Relaxed structures: I41/amd TiO2(112) on P21/c La2Si2O7(011)

3 cells of TiO2(112) on 1 of La2Si2O7(011), with [11-1] along [100]; the film is strained by −0.6% and −1.8% in the plane and +1.6% along its normal. The learned potential PET-MAD placed the film on the substrate, for up to three pairs of terminations. DFT then relaxed up to 6 Å on each side of the interface, with the rest of the substrate held and the rest of the film rigid, and the same atoms of each slab alone.

The strained slab of I41/amd TiO2(112) alone (96 O and 48 Ti atoms), relaxed in r2SCAN+rVV10:
144
Lattice="5.4243 0 0 -0.0936 15.7818 0 0 0 32" pbc="T T F"
O 5.303 0.066 6.788
O 2.587 1.237 6.787
O 5.272 5.326 6.788
O 2.555 6.497 6.787
O 5.241 10.587 6.788
O 2.525 11.758 6.787
Ti 1.39 0.173 7.771
Ti 4.103 1.133 7.761
Ti 1.359 5.434 7.771
Ti 4.072 6.394 7.761
Ti 1.328 10.694 7.771
Ti 4.041 11.655 7.761
O 0.552 1.338 8.804
O 3.244 5.23 8.803
O 0.521 6.599 8.804
O 3.213 10.49 8.802
O 0.49 11.86 8.804
O 3.181 15.751 8.802
O 3.892 2.649 9.037
O 1.17 3.916 9.043
O 3.861 7.91 9.037
O 1.138 9.177 9.043
O 3.829 13.17 9.038
O 1.107 14.437 9.043
Ti 0.102 2.662 10.1
Ti 2.815 3.895 10.086
Ti 0.071 7.923 10.099
Ti 2.784 9.156 10.086
Ti 0.039 13.184 10.099
Ti 2.753 14.417 10.086
O 1.843 2.629 11.08
O 4.545 3.928 11.084
O 1.812 7.889 11.08
O 4.513 9.189 11.084
O 1.78 13.15 11.08
O 4.482 14.449 11.084
O 5.217 1.309 11.46
O 2.482 5.243 11.458
O 5.186 6.57 11.46
O 2.451 10.504 11.458
O 5.155 11.83 11.46
O 2.42 15.765 11.458
Ti 1.507 1.326 12.441
Ti 1.476 6.587 12.441
Ti 1.445 11.847 12.441
Ti 4.184 5.226 12.451
Ti 4.153 10.486 12.451
Ti 4.121 15.747 12.451
O 0.507 0.014 13.443
O 3.213 1.286 13.439
O 0.476 5.274 13.443
O 3.182 6.547 13.439
O 0.445 10.535 13.443
O 3.15 11.807 13.439
O 1.188 2.634 13.824
O 3.895 3.905 13.819
O 1.157 7.894 13.824
O 3.863 9.165 13.819
O 1.126 13.155 13.824
O 3.832 14.426 13.819
Ti 2.895 2.595 14.82
Ti 0.188 3.956 14.81
Ti 2.864 7.856 14.82
Ti 0.157 9.217 14.81
Ti 2.833 13.116 14.82
Ti 0.125 14.478 14.81
O 4.612 2.644 15.813
O 1.893 3.916 15.808
O 4.581 7.905 15.813
O 1.862 9.177 15.808
O 4.55 13.165 15.813
O 1.831 14.438 15.808
O 5.324 0.003 16.194
O 2.606 1.274 16.188
O 5.293 5.264 16.194
O 2.575 6.535 16.188
O 5.262 10.524 16.194
O 2.544 11.796 16.188
Ti 4.324 1.326 17.18
Ti 1.576 5.226 17.19
Ti 4.293 6.587 17.18
Ti 1.545 10.486 17.19
Ti 4.261 11.847 17.18
Ti 1.514 15.747 17.19
O 3.324 0.014 18.182
O 0.605 1.286 18.178
O 3.292 5.274 18.182
O 0.574 6.547 18.178
O 3.261 10.535 18.182
O 0.543 11.807 18.178
O 4.005 2.634 18.563
O 1.287 3.905 18.558
O 3.974 7.894 18.563
O 1.256 9.165 18.558
O 3.942 13.155 18.563
O 1.225 14.426 18.558
Ti 3.004 3.956 19.55
Ti 2.973 9.217 19.55
Ti 2.942 14.478 19.55
Ti 0.288 2.595 19.56
Ti 0.257 7.856 19.56
Ti 0.225 13.116 19.56
O 1.994 2.609 20.535
O 4.698 3.937 20.539
O 1.963 7.869 20.535
O 4.667 9.198 20.539
O 1.932 13.13 20.535
O 4.636 14.458 20.539
O 5.368 1.295 20.918
O 2.636 5.248 20.915
O 5.336 6.556 20.918
O 2.605 10.509 20.915
O 5.305 11.816 20.918
O 2.574 15.769 20.915
Ti 4.387 0.041 21.908
Ti 1.676 1.244 21.898
Ti 4.356 5.301 21.908
Ti 1.645 6.505 21.898
Ti 4.325 10.562 21.908
Ti 1.614 11.765 21.898
O 3.326 1.286 22.946
O 0.594 5.253 22.94
O 3.295 6.546 22.946
O 0.563 10.514 22.94
O 3.264 11.807 22.946
O 0.532 15.774 22.94
O 1.242 2.566 23.203
O 3.941 3.973 23.21
O 1.211 7.827 23.203
O 3.91 9.233 23.21
O 1.18 13.087 23.203
O 3.879 14.494 23.21
Ti 3.101 2.799 24.228
Ti 0.39 3.736 24.218
Ti 3.07 8.059 24.228
Ti 0.359 8.997 24.218
Ti 3.039 13.32 24.228
Ti 0.328 14.258 24.218
O 4.617 2.67 25.209
O 1.896 3.862 25.213
O 4.586 7.931 25.209
O 1.865 9.122 25.213
O 4.554 13.192 25.209
O 1.834 14.383 25.213
